Relaxed point defects in Cs4BeAsTi3Ga3O16 (P21)

Each is one defect in a periodic cell, named by the atoms that it adds and removes. Nearby atoms may have rearranged, and its site needn't be the most stable one. Unless it was free, the lattice is the bulk crystal's, which may come from another functional.

One O vacancy (As4Be4Cs16Ga12O63Ti12), relaxed in HSE06:
111
Lattice="0 -11.3166 0 -13.3274 0 -0.0151 0.3807 0 -13.4099" pbc="T T T"
O -2.617 -0.828 -13.194
O -2.71 -6.362 -13.052
O -0.055 -6.764 -13
O 0.087 -1.228 -13.028
Ga -4.372 -1.414 -12.87
As -11.341 -9.698 -12.799
Ga -4.403 -7.005 -12.827
As -11.334 -3.987 -12.771
O -7.285 -9.742 -12.387
O -7.243 -4.009 -12.41
O -4.454 -8.751 -12.26
O -4.4 -3.116 -12.234
O -11.195 -11.154 -11.968
O -11.228 -5.468 -11.974
O -11.484 -8.368 -11.782
Be -12.398 -6.805 -11.798
O -11.459 -2.695 -11.682
Be -12.306 -1.195 -11.731
Ti -5.684 -9.867 -11.552
O -5.173 -5.912 -11.57
O -5.022 -0.232 -11.645
Ti -5.687 -4.187 -11.523
Cs -1.454 -4.183 -11.457
Cs -1.485 -9.704 -11.41
Cs -8.57 -7.023 -11.359
Cs -8.561 -1.394 -11.34
O -13.024 -6.662 -10.353
O 0.275 -0.949 -10.354
O -5.942 -9.434 -9.832
O -5.984 -3.691 -9.825
Cs -11.066 -9.881 -8.879
Cs -11.077 -4.253 -8.87
Cs -4.372 -6.924 -8.75
Cs -4.347 -1.255 -8.761
O -8.061 -11.306 -8.734
O -0.953 -8.696 -8.673
Ti -0.268 -7.016 -8.702
O -8.051 -5.641 -8.74
O -0.948 -3.027 -8.693
Ti -0.257 -1.355 -8.71
Ga -7.135 -9.752 -8.48
Ga -7.151 -4.073 -8.47
O -8.425 -8.449 -8.387
O -8.462 -2.797 -8.334
O -1.577 -5.855 -8.191
O -1.543 -0.204 -8.131
O -12.205 -6.908 -7.578
O -12.157 -1.285 -7.625
Ti -8.206 -6.917 -7.453
Ga -1.63 -9.841 -7.418
Ga -1.621 -4.186 -7.448
Ti -8.214 -1.251 -7.433
O -3.371 -9.391 -7.073
O -3.35 -3.717 -7.054
O -6.234 -9.877 -6.898
O -6.224 -4.223 -6.907
O -6.715 -7.052 -6.499
O -6.705 -1.391 -6.509
O -9.581 -6.57 -6.352
O -9.572 -0.877 -6.317
Ti -4.734 -9.741 -5.959
Ga -11.32 -7.011 -5.987
Ti -4.729 -4.083 -5.964
Ga -11.309 -1.367 -6.013
O -0.727 -4.104 -5.855
O -0.769 -9.708 -5.808
O -11.388 -8.693 -5.259
O -11.363 -3.013 -5.215
O -4.508 -11.274 -5.026
O -4.506 -5.624 -5.043
Ga -5.803 -6.917 -4.925
Ga -5.802 -1.256 -4.932
O -12.026 -0.205 -4.783
Ti -12.679 -9.847 -4.739
Cs -8.58 -9.723 -4.673
O -4.877 -8.472 -4.66
O -11.981 -5.865 -4.721
Ti -12.672 -4.185 -4.72
Cs -8.567 -4.123 -4.698
O -4.888 -2.815 -4.671
Cs -1.865 -6.972 -4.593
Cs -1.899 -1.465 -4.626
O -6.994 -6.595 -3.573
O -6.988 -0.911 -3.58
O -13.214 -9.494 -3.052
O 0.075 -3.795 -3.082
Cs -4.409 -9.885 -2.063
Cs -11.333 -1.52 -2.121
Cs -4.38 -4.251 -2.033
Ti -7.277 -7.066 -1.863
Cs -11.568 -6.881 -1.915
Ti -7.251 -1.415 -1.881
Be -0.315 -10.15 -1.752
O -7.898 -8.768 -1.807
O -7.911 -3.101 -1.844
O -1.366 -0.008 -1.79
O -1.547 -5.406 -1.667
Be -0.677 -4.045 -1.684
O -1.79 -2.704 -1.434
O -8.518 -5.966 -1.127
O -8.488 -0.328 -1.137
O -5.711 -6.935 -1.003
O -5.663 -1.284 -1.036
As -1.738 -6.855 -0.71
Ga -8.556 -9.92 -0.558
Ga -8.533 -4.239 -0.558
As -1.589 -1.249 -0.641
O -12.947 -3.955 -0.458
O -13.061 -9.741 -0.401
O -10.358 -9.452 -0.378
O -10.286 -3.705 -0.252
